Relaxed structures from a DFT study of these cases:
- a Ga vacancy with added H near the interface of amorphous Al2O3 on amorphous InGa3Zn2O8
- a Ga vacancy near the interface of amorphous Al2O3 on amorphous InGa3Zn2O8

They can include metastable forms and reference structures, such as a clean host or a free molecule. Learned potentials proposed many of the starting structures, and made any amorphous part.

A periodic cell (Al52Ga29In10O158Zn20, charge -2, net moment 1 μB), relaxed in r2SCAN:
269
Lattice="11 0 0 0 11 0 0 0 25.3497" pbc="T T T"
Ga 8.361 3.87 0.241
O 7.856 9.328 0.239
O 0.282 9.863 0.29
In 2.508 3.857 0.443
Zn 7.547 0.292 0.713
Zn 3.607 0.631 0.695
O 5.623 7.151 0.79
Ga 9.575 9.042 0.939
Ga 5.532 5.2 0.991
Ga 3.405 7.295 1.048
O 5.767 3.152 1.228
O 3.671 5.428 1.17
O 8.916 5.431 1.181
O 1.486 7.68 1.215
In 10.952 6.142 1.253
O 8.968 2.788 1.627
O 2.98 2.247 1.695
Zn 10.913 2.833 1.708
O 0.337 0.947 1.767
O 3.276 10.07 1.762
Zn 1.426 9.658 1.92
O 8.962 10.506 2.139
O 6.249 0.306 2.171
O 0.759 4.437 2.342
O 9.841 7.744 2.337
Ga 5.997 2.043 2.64
O 5.966 5.459 2.843
Zn 8.272 6.342 2.811
O 3.89 7.775 2.821
Ga 10.264 0.326 3.162
O 7.232 7.939 3.165
Zn 8.665 3.587 3.321
Ga 5.583 7.241 3.371
Ga 2.787 1.967 3.48
Ga 3.806 9.813 3.5
In 7.253 9.967 3.47
O 0.344 9.772 3.604
O 4.617 2.47 3.903
O 0.955 6.693 3.909
O 7.244 2.363 3.961
Zn 4.752 4.512 3.962
Ga 10.679 8.011 3.978
Ga 1.259 4.784 4.099
O 2.79 0.296 4.15
O 9.952 1.802 4.266
O 8.679 5.163 4.335
Zn 2.792 7.107 4.448
O 5.394 9.744 4.41
O 1.708 2.916 4.572
O 3.084 5.165 4.705
O 8.617 10.62 4.936
O 2.954 8.904 5.103
O 5.097 7.196 5.201
Zn 1.546 10.282 5.166
Ga 8.26 1.45 5.257
Ga 5.451 2.377 5.62
O 9.919 7.882 5.612
O 5.887 4.193 5.652
Zn 10.703 2.827 5.804
O 0.485 4.648 5.839
Ga 4.663 8.86 6.049
O 6.632 1.101 6.209
In 7.79 4.945 6.268
Zn 4.793 5.808 6.447
O 8.751 2.802 6.511
In 2.373 3.838 6.617
Zn 10.71 6.265 6.637
O 0.39 10.207 6.647
In 9.031 9.454 6.681
O 3.998 2.429 6.768
O 4.56 10.459 7.045
O 6.988 9.049 7.179
O 0.899 2.31 7.345
O 1.329 7.041 7.392
O 9.177 5.658 7.556
Ga 6.345 10.749 7.578
Zn 1.468 0.462 7.747
O 6.309 5.978 7.658
O 3.585 5.104 7.759
Ga 0.773 8.688 7.774
O 4.189 8.069 7.865
O 8.622 0.125 8.091
Ga 4.409 1.939 8.491
In 7.977 2.2 8.478
O 10.029 8.771 8.488
Zn 2.874 6.724 8.729
O 1.96 9.642 8.745
Ga 3.839 9.821 8.725
O 6.088 1.218 8.774
O 3.131 0.747 8.926
In 6.142 7.759 8.867
Ga 5.444 4.832 9.024
Ga 0.284 2.656 9.101
O 7.108 3.983 9.135
Zn 8.786 5.069 9.362
O 9.59 3.136 9.514
O 0.143 0.798 9.616
O 1.522 3.88 9.582
O 5.568 9.775 9.577
O 4.448 3.314 9.704
Ga 9.504 10.845 9.754
O 4.901 6.301 9.997
Ga 9.507 7.816 9.988
O 7.75 7.278 10.126
Zn 1.81 0.067 10.349
O 10.123 6.155 10.362
O 1.897 7.144 10.446
O 8.2 0.949 10.588
Zn 6.285 0.294 10.652
Ga 2.918 3.325 10.74
O 9.827 9.436 10.979
In 0.891 5.403 11.176
O 2.997 9.852 11.201
O 2.362 1.709 11.454
In 9.183 2.53 11.658
O 2.859 4.731 11.847
Zn 4.25 6.055 11.845
Ga 2.218 8.322 11.839
Zn 7.753 6.311 11.9
O 0.067 3.457 11.976
O 5.297 1.15 12.089
O 8.378 4.465 12.129
Zn 3.648 0.24 12.435
Ga 1.07 1.608 12.816
O 5.965 6.001 12.79
Ga 9.918 9.153 12.835
O 10.301 1.045 12.853
O 3.531 7.576 12.866
O 8.456 7.934 12.932
O 0.646 8.369 13.037
O 0.452 5.71 13.307
Ga 6.141 2.041 13.433
O 1.983 0.083 13.465
O 8.023 2.131 13.591
O 6.17 3.885 13.709
Al 0.125 4.057 13.679
Al 8.042 4.08 13.826
O 6.673 10.27 13.851
O 1.299 2.839 14.122
Ga 7.202 8.575 14.12
Al 0.626 7.084 14.349
O 9.678 10.041 14.438
Ga 9.462 0.987 14.628
O 9.651 3.89 14.605
Al 3.745 7.49 14.624
Al 5.858 5.465 14.684
O 7.7 5.622 14.745
O 4.143 5.746 14.884
O 5.784 7.601 14.925
O 5.528 1.523 15.13
O 3.344 9.268 15.093
Al 2.022 10.498 15.098
O 2.084 6.849 15.252
Al 6.483 0.024 15.405
O 10.262 7.353 15.455
O 3.228 3.446 15.691
Al 2.69 5.16 15.795
Al 1.599 2.562 15.875
Al 8.647 6.57 15.937
O 8.101 8.378 15.893
O 8.114 0.441 15.969
O 2.369 0.944 16.038
O 10.578 1.853 15.982
Al 9.95 9.077 15.978
O 0.698 9.716 16.021
Al 4.79 2.855 16.167
O 0.858 4.281 16.194
O 5.876 4.25 16.309
Al 9.959 3.581 16.415
O 5.736 9.854 16.462
Al 4.085 9.413 16.683
Al 6.327 8.088 16.753
O 8.149 2.944 16.96
O 9.146 5.176 16.95
O 7.061 6.448 17.152
O 4.37 7.755 17.169
Al 7.355 4.543 17.253
Al 8.092 1.302 17.515
O 2.752 5.394 17.576
O 4.46 2.005 17.665
Al 1.233 9.656 17.736
O 2.985 10.224 17.678
O 1.668 2.511 17.841
Al 2.841 1.064 17.902
O 10.245 9.125 18.044
Al 3.055 7.028 18.142
Al 1.305 4.377 18.154
O 1.547 7.992 18.193
O 6.651 0.643 18.326
O 10.416 3.45 18.254
O 6.923 8.578 18.411
O 0.956 0.169 18.626
O 9.448 0.839 18.551
Al 0.048 1.802 18.553
O 0.251 5.742 18.601
Al 9.578 5.048 18.911
Al 7.409 6.901 18.911
Al 10.899 7.441 18.916
O 7.601 4.808 19.044
O 9.145 6.9 19.09
Al 5.272 1.597 19.205
Al 6.496 10.088 19.332
Al 9.555 10.244 19.344
O 3.548 0.958 19.66
O 4.877 9.378 19.737
O 3.573 6.841 19.805
O 1.99 4.251 20.017
O 6.079 2.956 20.133
O 6.098 6.491 20.069
O 8.052 10.021 20.232
O 0.578 1.868 20.285
Al 1.071 0.128 20.496
Al 6.303 4.745 20.472
O 5.861 0.512 20.639
O 0.32 7.535 20.646
O 2.238 9.756 20.625
O 9.87 4.723 20.661
Al 5.025 7.839 20.682
Al 3.903 10.515 20.684
Al 3.032 5.487 20.778
O 10.528 10.291 20.792
Al 1.409 3.059 21.202
O 4.469 4.629 21.392
Al 6.667 1.882 21.48
Al 0.131 5.856 21.477
Al 1.853 8.142 21.535
O 6.347 8.524 21.74
O 1.886 6.226 21.906
O 3.691 8.167 21.935
Al 7.699 9.541 21.906
O 8.35 2.333 22.005
O 7.295 4.884 22.03
O 2.773 2.45 22.246
Al 8.998 4.229 22.151
O 1.101 0.36 22.307
O 0.475 3.942 22.387
O 4.025 10.939 22.499
Al 10.724 10.14 22.606
Al 4.214 3.412 22.658
O 9.888 6.045 22.743
O 9.192 9.031 22.739
O 7.207 0.045 22.905
O 5.715 2.483 22.857
Al 2.574 0.826 23.051
O 0.913 8.789 23.053
Al 8.515 1.307 23.471
Al 6.658 5.73 23.461
O 5.085 6.356 23.52
Al 4.291 7.875 23.53
Al 5.473 10.766 23.55
Al 9.321 7.449 23.56
O 10.028 0.447 23.899
O 9.327 3.807 23.966
Al 0.098 3.946 24.069
O 7.664 7.063 24.081
O 5.433 9.12 24.218
O 4.088 3.467 24.43
O 2.164 0.547 24.714
O 2.954 7.977 24.681
Al 5.755 2.591 24.775
O 6.682 4.534 24.846
Al 1.127 8.349 24.798
O 5.177 0.853 24.91
O 7.591 1.897 24.879
O 0.972 5.141 25.011
O 10.335 7.668 25.005
O 0.55 2.574 25.099
Al 6.643 8.147 25.096
Al 0.445 0.724 25.24

A periodic cell (Al52Ga29In10O158Zn20, charge -1, net moment 2 μB), relaxed in r2SCAN:
269
Lattice="11 0 0 0 11 0 0 0 25.3497" pbc="T T T"
Ga 8.372 3.863 0.229
O 7.867 9.333 0.238
O 0.287 9.866 0.289
In 2.51 3.86 0.451
Zn 7.571 0.302 0.727
Zn 3.606 0.631 0.703
O 5.617 7.147 0.78
Ga 9.582 9.043 0.944
Ga 5.535 5.195 0.996
Ga 3.413 7.296 1.054
O 5.765 3.153 1.23
O 3.673 5.426 1.181
O 8.93 5.425 1.164
O 1.494 7.683 1.22
In 10.962 6.141 1.257
O 8.982 2.78 1.611
O 2.978 2.247 1.698
Zn 10.927 2.837 1.707
O 0.344 0.95 1.765
O 3.284 10.064 1.764
Zn 1.433 9.661 1.923
O 8.972 10.508 2.14
O 6.257 0.307 2.17
O 0.775 4.439 2.345
O 9.847 7.74 2.336
Ga 5.998 2.042 2.642
O 5.973 5.46 2.844
Zn 8.278 6.338 2.796
O 3.899 7.773 2.83
O 7.238 7.941 3.142
Ga 10.274 0.328 3.164
Zn 8.679 3.577 3.306
Ga 5.593 7.241 3.376
Ga 2.787 1.967 3.483
Ga 3.815 9.816 3.504
In 7.26 9.967 3.469
O 0.349 9.771 3.605
O 4.619 2.469 3.905
Zn 4.75 4.507 3.949
O 0.959 6.692 3.912
O 7.251 2.368 3.956
Ga 10.681 8.011 3.978
Ga 1.268 4.789 4.11
O 2.79 0.296 4.15
O 9.957 1.807 4.261
O 8.692 5.158 4.316
Zn 2.789 7.119 4.446
O 5.404 9.75 4.412
O 1.719 2.928 4.578
O 3.102 5.181 4.735
O 8.619 10.624 4.936
O 2.971 8.906 5.11
O 5.134 7.206 5.213
Zn 1.553 10.277 5.17
Ga 8.26 1.453 5.253
Ga 5.445 2.378 5.626
O 5.882 4.196 5.646
O 9.919 7.88 5.611
Zn 10.713 2.825 5.796
O 0.49 4.652 5.851
Ga 4.686 8.873 6.055
O 6.637 1.115 6.219
In 7.791 4.931 6.235
Zn 4.776 5.808 6.419
O 8.755 2.812 6.503
In 2.368 3.839 6.641
Zn 10.703 6.268 6.639
O 0.389 10.206 6.644
In 9.025 9.451 6.677
O 3.996 2.441 6.778
O 4.569 10.471 7.052
O 6.979 9.048 7.173
O 0.894 2.309 7.344
O 1.325 7.038 7.399
O 9.146 5.682 7.541
O 6.292 5.985 7.64
Ga 6.356 10.755 7.591
Zn 1.464 0.463 7.746
O 3.61 5.114 7.769
Ga 0.771 8.69 7.773
O 4.193 8.077 7.867
O 8.603 0.124 8.088
Ga 4.409 1.935 8.497
In 7.971 2.209 8.463
O 10.024 8.776 8.483
Zn 2.875 6.748 8.732
O 1.959 9.643 8.743
Ga 3.839 9.831 8.726
O 6.09 1.229 8.783
O 3.127 0.749 8.93
In 6.14 7.768 8.872
Ga 5.395 4.839 9.007
Ga 0.272 2.66 9.099
O 7.087 4.014 9.081
Zn 8.771 5.085 9.352
O 9.575 3.15 9.503
O 0.133 0.804 9.614
O 1.522 3.881 9.565
O 5.575 9.783 9.576
O 4.442 3.313 9.709
Ga 9.495 10.848 9.748
O 4.896 6.311 9.996
Ga 9.506 7.818 9.982
O 7.752 7.259 10.114
Zn 1.801 0.069 10.348
O 10.126 6.154 10.339
O 1.893 7.154 10.444
O 8.199 0.955 10.586
Zn 6.286 0.299 10.657
Ga 2.908 3.323 10.74
O 9.816 9.437 10.974
In 0.89 5.411 11.163
O 2.995 9.857 11.199
O 2.354 1.71 11.454
In 9.18 2.53 11.654
O 2.853 4.737 11.839
Zn 4.247 6.056 11.845
Ga 2.217 8.328 11.839
Zn 7.745 6.311 11.899
O 0.062 3.462 11.96
O 5.294 1.154 12.089
O 8.371 4.463 12.127
Zn 3.645 0.244 12.432
Ga 1.07 1.611 12.82
O 5.961 6.001 12.791
Ga 9.914 9.152 12.828
O 10.299 1.056 12.857
O 3.526 7.576 12.867
O 8.453 7.93 12.93
O 0.644 8.374 13.036
O 0.448 5.715 13.298
Ga 6.137 2.043 13.433
O 1.98 0.087 13.466
O 8.02 2.135 13.595
O 6.166 3.888 13.712
Al 0.114 4.062 13.658
Al 8.039 4.077 13.827
O 6.671 10.271 13.851
O 1.289 2.853 14.121
Ga 7.197 8.575 14.114
Al 0.626 7.085 14.341
O 9.674 10.044 14.428
Ga 9.46 0.992 14.626
O 9.652 3.899 14.606
Al 3.741 7.491 14.624
Al 5.855 5.469 14.683
O 7.697 5.616 14.755
O 4.141 5.748 14.888
O 5.785 7.6 14.928
O 5.527 1.525 15.13
O 3.339 9.269 15.093
Al 2.015 10.496 15.095
O 2.079 6.848 15.255
Al 6.484 0.027 15.403
O 10.264 7.351 15.455
O 3.218 3.446 15.696
Al 2.689 5.161 15.795
Al 1.587 2.559 15.873
Al 8.652 6.568 15.932
O 8.104 8.377 15.891
O 8.116 0.443 15.97
O 2.361 0.942 16.039
O 10.579 1.859 15.986
Al 9.942 9.078 15.959
O 0.688 9.716 16.024
Al 4.786 2.856 16.162
O 0.852 4.284 16.218
O 5.872 4.252 16.315
Al 9.96 3.586 16.416
O 5.74 9.857 16.467
Al 4.088 9.418 16.678
Al 6.333 8.091 16.751
O 8.155 2.95 16.96
O 9.158 5.186 16.965
Al 7.355 4.546 17.25
O 7.069 6.45 17.16
O 4.372 7.76 17.165
Al 8.093 1.306 17.514
O 2.744 5.399 17.581
O 4.456 2.002 17.658
Al 1.232 9.654 17.734
O 2.982 10.219 17.678
O 1.663 2.502 17.847
Al 2.841 1.062 17.894
Al 1.307 4.363 18.148
Al 3.058 7.034 18.13
O 10.239 9.109 18.057
O 1.537 7.986 18.2
O 6.654 0.648 18.332
O 10.414 3.45 18.265
O 6.934 8.578 18.413
O 0.948 0.159 18.633
O 9.447 0.838 18.554
Al 0.046 1.797 18.555
O 0.251 5.732 18.65
Al 9.559 5.021 18.935
Al 7.406 6.901 18.916
Al 10.882 7.444 18.888
O 7.603 4.8 19.048
O 9.148 6.889 19.128
Al 5.267 1.599 19.196
Al 6.499 10.088 19.328
Al 9.554 10.244 19.345
O 3.539 0.963 19.654
O 4.881 9.373 19.735
O 3.581 6.847 19.792
O 1.99 4.244 20.006
O 6.072 2.949 20.136
O 6.094 6.483 20.066
O 8.052 10.033 20.24
O 0.571 1.862 20.295
Al 1.079 0.119 20.495
Al 6.291 4.737 20.469
O 5.833 0.502 20.635
O 2.257 9.757 20.629
O 9.848 4.677 20.688
Al 3.044 5.481 20.734
O 0.322 7.504 20.651
Al 5.029 7.838 20.682
Al 3.93 10.534 20.683
O 10.548 10.244 20.786
Al 1.431 3.044 21.197
O 4.454 4.622 21.384
Al 6.646 1.864 21.484
Al 0.115 5.769 21.52
Al 1.884 8.183 21.558
O 6.354 8.51 21.736
O 1.869 6.262 21.832
O 3.701 8.153 21.945
Al 7.697 9.537 21.91
O 8.332 2.32 21.999
O 7.269 4.877 22.032
Al 8.932 4.175 22.147
O 2.783 2.433 22.241
O 1.101 0.354 22.305
O 0.557 4.001 22.383
O 4.027 10.928 22.504
Al 10.722 10.14 22.615
Al 4.211 3.409 22.663
O 9.194 9.028 22.739
O 9.886 6.048 22.757
O 7.197 0.045 22.898
O 5.71 2.48 22.859
Al 2.576 0.814 23.055
O 0.919 8.786 23.051
Al 8.508 1.297 23.472
Al 6.652 5.732 23.47
O 5.073 6.337 23.512
Al 4.302 7.868 23.542
Al 9.318 7.449 23.573
Al 5.47 10.763 23.564
O 10.025 0.444 23.892
O 9.338 3.783 23.936
Al 0.108 3.952 24.06
O 7.659 7.065 24.086
O 5.441 9.114 24.22
O 4.085 3.472 24.431
O 2.165 0.541 24.715
O 2.955 7.97 24.679
Al 5.752 2.591 24.78
O 6.69 4.529 24.845
Al 1.131 8.351 24.806
O 5.171 0.856 24.914
O 7.59 1.897 24.876
O 0.977 5.147 25.006
O 10.342 7.672 25.008
O 0.555 2.576 25.085
Al 6.651 8.153 25.111
Al 0.45 0.726 25.243

A periodic cell (Al52Ga29In10O158Zn20, charge -3), relaxed in r2SCAN:
269
Lattice="11 0 0 0 11 0 0 0 25.3497" pbc="T T T"
Ga 8.365 3.865 0.237
O 7.859 9.32 0.24
O 0.277 9.862 0.287
In 2.506 3.861 0.437
Zn 7.555 0.284 0.712
Zn 3.6 0.643 0.695
O 5.652 7.149 0.822
Ga 9.575 9.037 0.942
Ga 5.536 5.198 0.983
Ga 3.387 7.295 1.047
O 5.767 3.146 1.227
O 3.673 5.433 1.161
O 8.915 5.427 1.182
O 1.478 7.681 1.213
In 10.949 6.139 1.256
O 8.974 2.785 1.622
O 2.975 2.258 1.697
Zn 10.921 2.829 1.711
O 0.334 0.941 1.764
O 3.272 10.078 1.755
Zn 1.422 9.677 1.915
O 8.965 10.504 2.138
O 6.258 0.301 2.168
O 0.76 4.437 2.346
O 9.844 7.74 2.341
Ga 6.008 2.038 2.638
O 5.973 5.451 2.836
Zn 8.277 6.34 2.819
O 3.887 7.786 2.806
Ga 10.262 0.326 3.171
O 7.24 7.942 3.173
Zn 8.679 3.584 3.319
Ga 5.585 7.241 3.328
Ga 2.797 1.978 3.483
Ga 3.805 9.821 3.492
In 7.261 9.97 3.481
O 0.349 9.775 3.603
O 4.631 2.462 3.903
O 0.974 6.699 3.902
O 7.261 2.357 3.951
Zn 4.769 4.505 3.963
Ga 10.692 8.011 3.978
O 2.785 0.303 4.138
Ga 1.274 4.79 4.1
O 9.968 1.816 4.262
O 8.687 5.159 4.335
O 5.394 9.772 4.402
Zn 2.811 7.114 4.456
O 1.72 2.923 4.577
O 3.1 5.168 4.69
O 8.646 10.629 4.926
O 2.958 8.921 5.09
O 5.087 7.217 5.163
Zn 1.55 10.295 5.168
Ga 8.274 1.455 5.258
Ga 5.461 2.373 5.627
O 5.903 4.187 5.645
O 9.927 7.883 5.607
Zn 10.708 2.844 5.817
O 0.503 4.659 5.838
Ga 4.671 8.885 6.036
O 6.65 1.103 6.207
In 7.803 4.95 6.278
Zn 4.806 5.829 6.41
O 8.767 2.802 6.51
In 2.382 3.841 6.626
Zn 10.74 6.282 6.648
O 0.397 10.209 6.647
In 9.067 9.47 6.69
O 4.006 2.433 6.769
O 4.574 10.491 7.032
O 7.012 9.076 7.154
O 0.905 2.328 7.357
O 1.383 7.045 7.369
O 9.219 5.636 7.547
O 6.33 6.015 7.603
Ga 6.354 10.76 7.595
O 3.621 5.109 7.731
Zn 1.452 0.475 7.769
O 4.209 8.105 7.83
Ga 0.812 8.682 7.777
O 8.658 0.132 8.106
Ga 4.424 1.96 8.498
In 7.997 2.213 8.488
O 10.067 8.733 8.46
Zn 2.929 6.737 8.749
O 1.978 9.672 8.732
Ga 3.853 9.85 8.711
O 6.106 1.244 8.774
In 6.169 7.784 8.83
O 3.151 0.768 8.932
Ga 5.438 4.856 8.971
Ga 0.3 2.69 9.126
O 7.112 4.017 9.062
Zn 8.795 5.099 9.362
O 9.598 3.158 9.52
O 5.598 9.809 9.546
O 0.169 0.824 9.622
O 1.553 3.904 9.581
O 4.469 3.341 9.698
Ga 9.521 10.884 9.782
O 4.858 6.347 9.895
O 7.791 7.264 10.04
Ga 9.543 7.824 9.983
Zn 1.845 0.112 10.367
O 10.143 6.16 10.377
O 1.877 7.201 10.424
O 8.205 0.977 10.589
Zn 6.286 0.328 10.676
Ga 2.95 3.366 10.759
O 9.856 9.453 10.96
In 0.927 5.438 11.194
O 3.016 9.876 11.2
O 2.387 1.749 11.47
In 9.183 2.553 11.683
O 2.918 4.809 11.813
Zn 4.328 6.164 11.802
Zn 7.746 6.309 11.843
Ga 2.202 8.357 11.844
O 0.081 3.483 11.973
O 5.304 1.178 12.114
O 8.343 4.443 12.139
Zn 3.667 0.25 12.466
O 6.025 6.365 12.666
O 10.309 1.06 12.832
Ga 1.076 1.626 12.819
Ga 9.923 9.159 12.83
O 3.464 7.594 12.887
O 8.494 7.945 12.889
O 0.646 8.381 13.055
O 0.469 5.719 13.313
O 1.982 0.089 13.461
Ga 6.116 2.083 13.492
O 8.02 2.112 13.606
Al 0.117 4.072 13.686
O 6.168 3.884 13.828
O 6.65 10.22 13.822
Al 8.009 4.076 13.854
Ga 7.14 8.499 14.009
O 1.295 2.855 14.126
Al 5.879 5.665 14.304
Al 0.644 7.08 14.37
O 9.68 10.063 14.418
Ga 9.438 0.994 14.618
O 9.637 3.912 14.603
Al 3.738 7.492 14.63
O 7.669 5.652 14.726
O 4.21 5.735 14.854
O 5.754 7.633 14.947
O 5.498 1.465 15.145
O 3.316 9.265 15.106
Al 1.984 10.479 15.094
O 2.11 6.805 15.266
Al 6.471 10.973 15.378
O 10.255 7.336 15.451
O 3.22 3.406 15.71
Al 2.788 5.137 15.794
Al 1.571 2.548 15.884
Al 8.619 6.555 15.943
O 8.089 8.364 15.864
Al 9.904 9.06 15.932
O 8.094 0.41 15.964
O 10.562 1.845 15.959
O 0.663 9.678 16.015
O 2.298 0.911 16.052
Al 4.764 2.776 16.24
O 0.822 4.25 16.219
Al 9.946 3.575 16.418
O 5.72 9.846 16.479
O 5.784 4.056 16.724
Al 6.321 8.073 16.734
Al 4.068 9.407 16.693
O 8.196 2.929 16.937
O 9.132 5.171 16.962
O 7.057 6.434 17.162
O 4.349 7.746 17.174
Al 7.327 4.496 17.302
Al 8.08 1.293 17.498
O 2.742 5.377 17.574
O 4.372 1.832 17.67
Al 1.187 9.621 17.735
O 2.945 10.177 17.696
Al 2.761 1 17.928
O 1.638 2.492 17.857
Al 1.284 4.364 18.13
Al 3.04 7.012 18.137
O 10.246 9.113 18.08
O 1.525 7.963 18.201
O 6.65 0.652 18.347
O 10.396 3.44 18.276
O 6.922 8.575 18.403
O 9.435 0.825 18.549
O 0.951 0.158 18.627
Al 0.025 1.799 18.571
O 0.243 5.725 18.627
Al 9.566 5.033 18.922
Al 7.407 6.898 18.9
Al 10.885 7.426 18.931
O 7.629 4.786 19.084
O 9.137 6.891 19.115
Al 5.222 1.573 19.206
Al 6.49 10.084 19.314
Al 9.542 10.236 19.352
O 3.475 0.933 19.724
O 4.878 9.367 19.747
O 3.562 6.832 19.805
O 1.995 4.234 20.021
O 6.035 2.946 20.132
O 6.093 6.479 20.058
O 8.035 10.013 20.241
O 0.562 1.852 20.303
Al 1.084 0.115 20.495
Al 6.303 4.733 20.451
O 5.827 0.502 20.647
O 2.226 9.721 20.639
O 9.87 4.705 20.679
O 0.307 7.518 20.664
Al 5.02 7.821 20.675
Al 3.89 10.488 20.704
Al 3.026 5.474 20.774
O 10.523 10.292 20.795
Al 1.415 3.044 21.199
O 4.464 4.636 21.412
Al 6.64 1.878 21.467
Al 0.132 5.833 21.481
Al 1.847 8.118 21.536
O 6.339 8.487 21.759
O 1.886 6.214 21.91
O 3.693 8.148 21.939
Al 7.685 9.519 21.908
O 8.326 2.32 21.999
O 7.282 4.875 22.03
Al 8.977 4.212 22.146
O 1.105 0.342 22.312
O 2.775 2.438 22.257
O 0.499 3.935 22.392
O 4.017 10.911 22.521
Al 10.721 10.129 22.599
Al 4.209 3.407 22.66
O 9.186 9.02 22.739
O 9.896 6.029 22.76
O 7.198 0.022 22.914
O 5.708 2.472 22.862
Al 2.573 0.816 23.055
O 0.905 8.775 23.058
Al 8.5 1.291 23.461
Al 6.654 5.726 23.459
Al 4.293 7.874 23.533
O 5.085 6.353 23.571
Al 9.325 7.44 23.559
Al 5.47 10.756 23.562
O 10.02 0.442 23.894
O 9.323 3.791 23.957
Al 0.094 3.947 24.063
O 7.668 7.053 24.083
O 5.433 9.112 24.235
O 4.089 3.467 24.435
O 2.156 0.552 24.719
O 2.953 7.98 24.682
Al 5.755 2.585 24.775
O 6.686 4.526 24.845
Al 1.121 8.348 24.798
O 5.172 0.85 24.916
O 7.589 1.886 24.876
O 0.967 5.14 25.013
O 10.331 7.664 25.011
O 0.542 2.576 25.1
Al 6.649 8.136 25.099
Al 0.435 0.724 25.234
